Relaxed structures from a DFT study of B on Si's site at the perfect 60° dislocation in Si (Fd-3m)

They can include metastable forms and reference structures, such as a clean host or a free molecule. Learned potentials proposed many of the starting structures, and made any amorphous part.

The defect in the dipole's cell (BSi575, charge -1), relaxed in r2SCAN:
576
Lattice="18.2425 -18.9558 -1.0481 21.6862 18.9558 0.6063 0 0 15.3992" pbc="T T T"
Si 23.862 -0.355 -0.187
Si 25.994 0.53 -0.203
Si 17.631 -2.76 -0.062
Si 19.815 -16.202 0.009
Si 22.103 -15.403 0.022
Si 20.057 -6.714 0.05
Si 22.269 -5.91 0.048
Si 15.481 -3.597 0.007
Si 22.124 -3.539 -0.036
Si 24.333 -2.703 -0.018
Si 15.468 -15.432 0.067
Si 15.633 -13.08 0.135
Si 22.271 -13.034 0.071
Si 24.547 -12.27 0.111
Si 17.84 -12.249 0.089
Si 17.892 -9.888 0.107
Si 24.595 -9.874 0.108
Si 20.103 -9.079 0.081
Si 13.5 -6.834 0.145
Si 26.845 -6.643 0.12
Si 15.641 -5.95 0.086
Si 29.095 -3.295 0.137
Si 11.298 -3.182 0.143
Si 13.536 -9.151 0.174
Si 26.851 -9.071 0.166
Si 29.097 -5.75 0.184
Si 11.338 -9.884 0.342
Si 31.531 -2.622 0.348
Si 10.894 -0.933 0.33
Si 32.201 -0.304 0.441
Si 9.126 -6.149 0.481
Si 38.787 -0.425 0.511
Si 34.483 0.402 0.516
Si 6.912 -6.793 0.603
Si 9.144 -3.863 0.586
Si 34.932 2.738 0.727
Si 4.99 -2.751 0.756
Si 30.747 3.842 0.887
Si 33.02 6.768 0.88
Si 5.433 -0.414 0.968
Si 7.708 0.307 1.038
Si 1.139 0.409 0.973
Si 30.807 6.126 0.991
Si 29.016 0.981 1.132
Si 8.399 2.617 1.133
Si 28.528 3.247 1.115
Si 28.594 9.858 1.139
Si 10.844 3.289 1.341
Si 10.843 5.743 1.295
Si 26.47 6.767 1.284
Si 13.089 9.061 1.314
Si 26.409 9.091 1.29
Si 24.305 13.059 1.349
Si 24.511 3.583 1.43
Si 17.683 5.912 1.432
Si 24.311 5.933 1.398
Si 13.097 6.634 1.359
Si 19.895 6.708 1.429
Si 19.841 9.071 1.4
Si 15.345 9.863 1.373
Si 22.053 9.874 1.374
Si 22.098 12.233 1.394
Si 15.39 12.258 1.37
Si 17.665 13.021 1.411
Si 24.457 15.412 1.418
Si 15.631 2.726 1.495
Si 22.352 2.757 1.524
Si 17.84 3.546 1.513
Si 17.828 15.39 1.461
Si 20.115 16.187 1.474
Si 13.979 -0.458 1.674
Si 20.552 -0.406 1.723
Si 27.19 -0.27 1.739
Si 16.119 0.388 1.662
Si 22.728 0.415 1.727
Si 18.749 -15.401 1.947
Si 18.764 -3.564 1.879
Si 25.554 -3.482 1.939
Si 14.378 -2.809 1.926
Si 20.948 -2.753 1.866
Si 16.51 -16.237 1.97
Si 18.926 -13.04 2.003
Si 21.165 -12.237 1.997
Si 21.22 -9.868 2.006
Si 16.794 -9.097 2.036
Si 23.458 -9.076 2.022
Si 16.74 -6.743 2.011
Si 23.425 -6.694 1.984
Si 18.925 -5.925 1.967
Si 25.658 -5.872 2.02
Si 12.366 -3.908 2.047
Si 27.791 -2.586 1.996
Si 14.57 -12.262 2.068
Si 14.609 -9.925 2.095
Si 27.975 -9.92 2.11
Si 30.229 -6.616 2.133
Si 12.434 -6.191 2.123
Si 32.519 -5.875 2.242
Si 10.233 -9.167 2.306
Si 32.634 -3.487 2.278
Si 34.983 -2.758 2.346
Si 31.132 0.737 2.258
Si 10.229 -6.867 2.367
Si 35.487 -0.425 2.434
Si 8.125 -2.956 2.546
Si 37.76 0.381 2.454
Si 5.866 -5.97 2.551
Si 5.938 -3.643 2.648
Si 33.926 3.618 2.664
Si 10.847 -0.899 2.776
Si 31.715 2.955 2.757
Si 34.05 5.946 2.775
Si 2.185 -0.401 2.898
Si 4.474 0.403 2.937
Si 8.568 -0.673 2.958
Si 4.948 2.741 2.995
Si 29.711 6.82 2.97
Si 29.695 9.123 3.036
Si 7.297 3.463 3.06
Si 7.419 5.856 3.093
Si 27.543 6.037 3.228
Si 9.709 6.599 3.197
Si 11.964 9.905 3.22
Si 25.322 9.909 3.212
Si 12.154 2.624 3.322
Si 27.666 3.713 3.273
Si 14.29 5.877 3.305
Si 16.526 6.691 3.343
Si 23.199 6.726 3.314
Si 16.485 9.072 3.308
Si 23.142 9.078 3.293
Si 18.724 9.859 3.324
Si 18.774 12.228 3.334
Si 25.35 12.24 3.254
Si 21.015 13.027 3.33
Si 25.568 2.813 3.401
Si 14.402 3.494 3.383
Si 21.202 3.559 3.432
Si 21.016 5.916 3.361
Si 21.188 15.388 3.388
Si 23.433 16.215 3.371
Si 12.692 0.304 3.502
Si 19.014 2.751 3.455
Si 17.23 -0.421 3.629
Si 19.394 0.403 3.619
Si 23.933 -0.381 3.677
Si 26.097 0.502 3.669
Si 22.116 -3.549 3.813
Si 17.639 -2.765 3.794
Si 24.33 -2.73 3.834
Si 19.812 -16.2 3.862
Si 15.448 -15.432 3.9
Si 22.097 -15.396 3.872
Si 22.269 -13.03 3.92
Si 17.835 -12.253 3.936
Si 20.1 -9.084 3.929
Si 20.053 -6.718 3.896
Si 15.642 -5.957 3.942
Si 22.266 -5.917 3.895
Si 15.492 -3.601 3.851
Si 11.222 -3 3.857
Si 15.624 -13.077 3.973
Si 24.544 -12.266 3.958
Si 17.888 -9.891 3.955
Si 24.593 -9.872 3.955
Si 26.849 -9.072 4.014
Si 13.513 -6.873 4.05
Si 26.841 -6.645 3.968
Si 29.091 -5.756 4.029
Si 29.08 -3.305 3.976
Si 13.541 -9.184 4.055
Si 11.335 -9.906 4.199
Si 31.501 -2.63 4.185
Si 32.036 -0.288 4.194
Si 9.136 -6.1 4.32
Si 34.385 0.413 4.32
Si 6.923 -6.762 4.446
Si 9.137 -3.801 4.411
Si 38.797 -0.43 4.366
Si 5.015 -2.753 4.621
Si 34.9 2.739 4.556
Si 33.009 6.742 4.739
Si 1.127 0.413 4.818
Si 30.791 3.79 4.779
Si 5.533 -0.427 4.858
Si 30.793 6.087 4.863
Si 7.878 0.286 4.975
Si 8.433 2.623 4.993
Si 28.601 9.885 4.985
Si 10.85 5.748 5.15
Si 26.433 6.846 5.126
Si 26.397 9.156 5.127
Si 10.86 3.297 5.2
Si 24.3 5.943 5.238
Si 13.101 6.636 5.21
Si 13.091 9.062 5.165
Si 15.347 9.862 5.224
Si 22.054 9.875 5.225
Si 22.1 12.235 5.246
Si 15.392 12.256 5.222
Si 24.313 13.051 5.205
Si 15.623 2.726 5.34
Si 28.697 2.99 5.282
Si 24.461 3.589 5.32
Si 17.679 5.908 5.283
Si 19.893 6.705 5.282
Si 19.841 9.07 5.25
Si 17.667 13.017 5.262
Si 17.831 15.384 5.311
Si 24.474 15.408 5.279
Si 20.115 16.184 5.323
Si 22.313 2.757 5.38
Si 17.841 3.541 5.36
Si 13.848 -0.503 5.497
Si 16.016 0.377 5.497
Si 22.72 0.413 5.545
Si 20.557 -0.411 5.555
Si 18.765 -3.57 5.733
Si 20.948 -2.759 5.717
Si 27.245 -0.312 5.667
Si 16.484 -16.232 5.814
Si 18.734 -15.405 5.796
Si 21.161 -12.242 5.848
Si 23.418 -6.703 5.835
Si 18.931 -5.929 5.818
Si 12.294 -3.739 5.811
Si 25.543 -3.503 5.793
Si 14.381 -2.812 5.764
Si 18.919 -13.044 5.853
Si 14.586 -12.278 5.925
Si 21.215 -9.873 5.856
Si 16.799 -9.097 5.888
Si 23.455 -9.084 5.872
Si 16.748 -6.742 5.863
Si 12.387 -6.065 5.94
Si 25.652 -5.886 5.873
Si 27.789 -2.63 5.855
Si 14.626 -9.951 5.957
Si 27.976 -9.915 5.959
Si 30.229 -6.61 5.982
Si 10.237 -9.148 6.148
Si 32.518 -5.865 6.087
Si 32.634 -3.472 6.12
Si 10.221 -6.845 6.207
Si 34.981 -2.752 6.187
Si 35.446 -0.413 6.244
Si 31.359 0.659 6.221
Si 37.737 0.385 6.285
Si 5.883 -5.963 6.409
Si 8.187 -2.953 6.421
Si 29.082 0.9 6.393
Si 5.982 -3.633 6.513
Si 33.984 3.622 6.538
Si 31.797 2.94 6.645
Si 34.064 5.949 6.633
Si 2.166 -0.401 6.728
Si 4.435 0.413 6.747
Si 4.948 2.745 6.835
Si 29.705 6.845 6.821
Si 8.769 -0.729 6.916
Si 7.297 3.478 6.9
Si 7.418 5.866 6.938
Si 29.698 9.145 6.88
Si 9.709 6.606 7.045
Si 27.58 3.883 7.132
Si 27.5 6.165 7.059
Si 23.145 9.082 7.145
Si 11.965 9.909 7.069
Si 25.331 9.903 7.087
Si 25.364 12.24 7.115
Si 12.159 2.593 7.181
Si 14.403 3.483 7.237
Si 14.287 5.869 7.158
Si 21.02 5.915 7.213
Si 16.522 6.686 7.195
Si 23.205 6.729 7.168
Si 16.484 9.067 7.158
Si 18.723 9.855 7.175
Si 18.772 12.224 7.185
Si 21.012 13.024 7.18
Si 21.181 15.384 7.237
Si 23.421 16.214 7.214
Si 19.006 2.749 7.31
Si 25.562 2.797 7.251
Si 21.19 3.555 7.298
Si 17.226 -0.418 7.445
Si 12.756 0.277 7.426
Si 23.824 -0.398 7.514
Si 19.403 0.401 7.452
Si 25.962 0.446 7.5
Si 17.63 -2.761 7.638
Si 19.814 -16.204 7.707
Si 22.102 -15.404 7.72
Si 20.05 -6.722 7.75
Si 22.261 -5.924 7.747
Si 15.481 -3.598 7.707
Si 22.109 -3.558 7.664
Si 24.317 -2.735 7.683
Si 15.458 -15.434 7.772
Si 15.628 -13.083 7.836
Si 22.271 -13.035 7.77
Si 17.836 -12.253 7.788
Si 24.546 -12.271 7.81
Si 17.887 -9.892 7.807
Si 24.594 -9.875 7.807
Si 20.099 -9.086 7.781
Si 13.499 -6.835 7.846
Si 26.844 -6.646 7.82
Si 15.641 -5.951 7.787
Si 29.094 -3.299 7.837
Si 11.299 -3.18 7.843
Si 13.536 -9.153 7.876
Si 26.851 -9.073 7.866
Si 29.097 -5.754 7.884
Si 11.337 -9.885 8.045
Si 31.534 -2.628 8.049
Si 10.894 -0.931 8.031
Si 32.215 -0.315 8.146
Si 9.127 -6.146 8.183
Si 38.786 -0.425 8.209
Si 34.49 0.4 8.216
Si 6.913 -6.789 8.305
Si 9.144 -3.86 8.287
Si 34.917 2.737 8.441
Si 4.99 -2.752 8.456
Si 30.779 3.838 8.612
Si 33.015 6.765 8.583
Si 5.433 -0.415 8.668
Si 7.708 0.307 8.738
Si 1.139 0.408 8.671
Si 30.8 6.125 8.711
Si 29.036 0.926 8.842
Si 8.4 2.617 8.832
Si 28.597 9.861 8.845
Si 10.845 3.289 9.041
Si 10.843 5.743 8.995
Si 26.444 6.81 9.04
Si 13.089 9.061 9.013
Si 26.399 9.126 9.01
Si 28.624 3.17 9.071
Si 17.683 5.912 9.132
Si 24.299 5.936 9.094
Si 13.097 6.634 9.059
Si 19.895 6.707 9.132
Si 19.841 9.07 9.101
Si 15.346 9.863 9.072
Si 22.053 9.875 9.077
Si 22.098 12.234 9.095
Si 15.39 12.259 9.069
Si 17.665 13.021 9.11
Si 24.308 13.053 9.055
Si 24.459 15.407 9.12
Si 15.634 2.726 9.197
Si 22.32 2.751 9.242
Si 17.845 3.546 9.218
Si 24.47 3.584 9.176
Si 17.828 15.39 9.159
Si 20.115 16.187 9.173
Si 13.98 -0.458 9.374
Si 20.546 -0.41 9.425
Si 16.119 0.387 9.363
Si 22.722 0.408 9.433
Si 27.181 -0.287 9.451
Si 18.749 -15.402 9.644
Si 18.76 -3.567 9.58
Si 25.546 -3.493 9.641
Si 14.378 -2.809 9.627
Si 20.944 -2.759 9.568
Si 16.511 -16.238 9.669
Si 18.925 -13.041 9.701
Si 21.165 -12.239 9.696
Si 21.219 -9.87 9.705
Si 16.791 -9.1 9.737
Si 23.457 -9.079 9.722
Si 16.738 -6.746 9.712
Si 23.422 -6.698 9.684
Si 18.923 -5.928 9.667
Si 25.656 -5.879 9.721
Si 12.366 -3.909 9.747
Si 27.786 -2.601 9.698
Si 14.566 -12.267 9.769
Si 14.606 -9.929 9.798
Si 27.975 -9.92 9.81
Si 30.229 -6.617 9.834
Si 12.434 -6.191 9.824
Si 32.519 -5.877 9.942
Si 10.232 -9.168 10.008
Si 32.636 -3.49 9.981
Si 34.984 -2.76 10.045
Si 31.153 0.718 9.969
Si 10.229 -6.867 10.068
Si 35.491 -0.428 10.136
Si 8.125 -2.955 10.248
Si 37.762 0.38 10.154
Si 5.865 -5.97 10.255
Si 5.938 -3.643 10.349
Si 33.909 3.61 10.389
Si 10.847 -0.9 10.477
Si 31.692 2.945 10.509
Si 34.044 5.94 10.48
Si 2.184 -0.402 10.597
Si 4.474 0.403 10.636
Si 8.568 -0.673 10.659
Si 4.948 2.741 10.693
Si 29.708 6.82 10.69
Si 29.694 9.123 10.741
Si 7.297 3.463 10.759
Si 7.419 5.856 10.792
Si 9.709 6.599 10.896
Si 11.964 9.904 10.919
Si 25.323 9.905 10.946
Si 12.154 2.623 11.022
Si 14.29 5.876 11.005
Si 27.54 6.041 10.954
Si 16.526 6.691 11.044
Si 23.199 6.727 11.021
Si 16.485 9.072 11.007
Si 23.141 9.078 10.995
Si 18.724 9.858 11.025
Si 18.774 12.228 11.033
Si 25.35 12.238 10.967
Si 21.015 13.027 11.03
Si 25.567 2.813 11.123
Si 14.402 3.493 11.084
Si 27.663 3.721 11.143
Si 21.017 5.915 11.064
Si 21.188 15.388 11.088
Si 23.433 16.215 11.071
Si 12.692 0.303 11.202
Si 19.015 2.751 11.167
Si 21.204 3.558 11.159
Si 17.23 -0.422 11.33
Si 19.394 0.402 11.323
Si 23.935 -0.381 11.381
Si 26.1 0.502 11.383
Si 22.116 -3.549 11.514
Si 17.639 -2.766 11.496
Si 24.33 -2.731 11.536
Si 19.815 -16.199 11.559
Si 15.456 -15.432 11.6
Si 22.099 -15.396 11.57
Si 22.27 -13.029 11.619
Si 17.837 -12.252 11.635
Si 20.101 -9.084 11.629
Si 20.053 -6.718 11.596
Si 15.64 -5.958 11.642
Si 22.266 -5.917 11.596
Si 15.492 -3.603 11.552
Si 11.221 -3.002 11.557
Si 15.626 -13.078 11.673
Si 24.544 -12.266 11.658
Si 17.888 -9.891 11.654
Si 24.593 -9.872 11.656
Si 26.849 -9.072 11.715
Si 26.841 -6.646 11.669
Si 29.091 -5.757 11.729
Si 29.081 -3.307 11.68
Si 13.537 -9.186 11.756
Si 13.512 -6.875 11.751
Si 11.332 -9.912 11.901
Si 31.503 -2.634 11.887
Si 32.046 -0.296 11.909
Si 9.135 -6.103 12.021
Si 34.392 0.41 12.025
Si 6.922 -6.766 12.148
Si 9.136 -3.804 12.112
Si 38.798 -0.431 12.067
Si 5.014 -2.752 12.322
Si 34.913 2.736 12.262
Si 33.004 6.737 12.44
Si 1.128 0.415 12.517
Si 30.697 3.785 12.524
Si 5.533 -0.426 12.558
Si 30.792 6.079 12.582
Si 7.878 0.286 12.675
Si 8.432 2.623 12.693
Si 28.598 9.881 12.691
Si 10.849 5.748 12.849
Si 10.859 3.297 12.899
Si 24.311 5.94 12.935
Si 13.101 6.636 12.91
Si 26.464 6.798 12.893
Si 13.09 9.062 12.864
Si 26.409 9.118 12.85
Si 15.346 9.861 12.924
Si 22.053 9.873 12.928
Si 22.099 12.234 12.947
Si 15.392 12.255 12.922
Si 24.311 13.055 12.911
Si 15.619 2.724 13.042
Si 17.68 5.908 12.983
Si 19.894 6.704 12.985
Si 19.84 9.07 12.951
Si 17.667 13.016 12.962
Si 17.831 15.383 13.011
Si 24.473 15.411 12.981
Si 20.115 16.183 13.023
Si 22.349 2.764 13.1
Si 17.836 3.54 13.065
Si 24.505 3.594 13.066
Si 13.847 -0.506 13.197
Si 16.014 0.375 13.197
Si 20.565 -0.406 13.257
Si 22.728 0.42 13.252
Si 28.579 3.111 13.252
Si 18.769 -3.567 13.433
Si 20.951 -2.754 13.418
Si 27.256 -0.298 13.377
Si 16.495 -16.233 13.512
Si 18.741 -15.404 13.494
Si 21.162 -12.24 13.548
Si 23.421 -6.699 13.535
Si 18.933 -5.926 13.518
Si 12.29 -3.747 13.511
Si 25.55 -3.495 13.495
Si 14.377 -2.816 13.464
Si 18.921 -13.042 13.552
Si 14.591 -12.275 13.623
Si 21.217 -9.871 13.556
Si 16.801 -9.095 13.587
Si 23.456 -9.081 13.573
Si 16.75 -6.74 13.563
Si 12.379 -6.075 13.64
Si 25.654 -5.881 13.574
Si 27.793 -2.62 13.554
Si 14.629 -9.949 13.656
Si 27.976 -9.915 13.66
Si 30.229 -6.609 13.683
Si 10.218 -9.17 13.848
Si 32.518 -5.866 13.788
Si 32.635 -3.473 13.823
Si 10.213 -6.863 13.906
Si 34.982 -2.754 13.888
Si 35.448 -0.415 13.949
Si 31.35 0.679 13.917
Si 37.74 0.385 13.986
Si 5.882 -5.963 14.108
Si 8.186 -2.954 14.12
Si 29.076 0.932 14.103
Si 5.982 -3.632 14.213
Si 33.99 3.627 14.231
Si 31.803 2.955 14.339
Si 34.072 5.952 14.331
Si 2.165 -0.398 14.428
Si 4.435 0.414 14.447
Si 4.948 2.746 14.535
Si 29.649 6.801 14.521
Si 8.769 -0.729 14.616
Si 7.297 3.478 14.6
Si 7.418 5.866 14.637
Si 29.677 9.107 14.58
Si 9.709 6.606 14.745
Si 27.513 5.881 14.768
Si 23.148 9.077 14.845
Si 11.964 9.91 14.769
Si 25.334 9.899 14.787
Si 25.365 12.237 14.815
Si 12.156 2.592 14.88
Si 25.8 2.934 14.947
Si 14.398 3.483 14.937
B 27.566 3.884 14.853
Si 14.287 5.869 14.857
Si 21.026 5.915 14.913
Si 16.522 6.686 14.894
Si 23.213 6.724 14.869
Si 16.482 9.067 14.858
Si 18.721 9.856 14.875
Si 18.771 12.224 14.885
Si 21.011 13.024 14.88
Si 21.18 15.384 14.937
Si 23.418 16.219 14.914
Si 19.009 2.75 15.01
Si 21.194 3.555 14.998
Si 17.227 -0.417 15.145
Si 12.755 0.277 15.125
Si 19.404 0.402 15.151
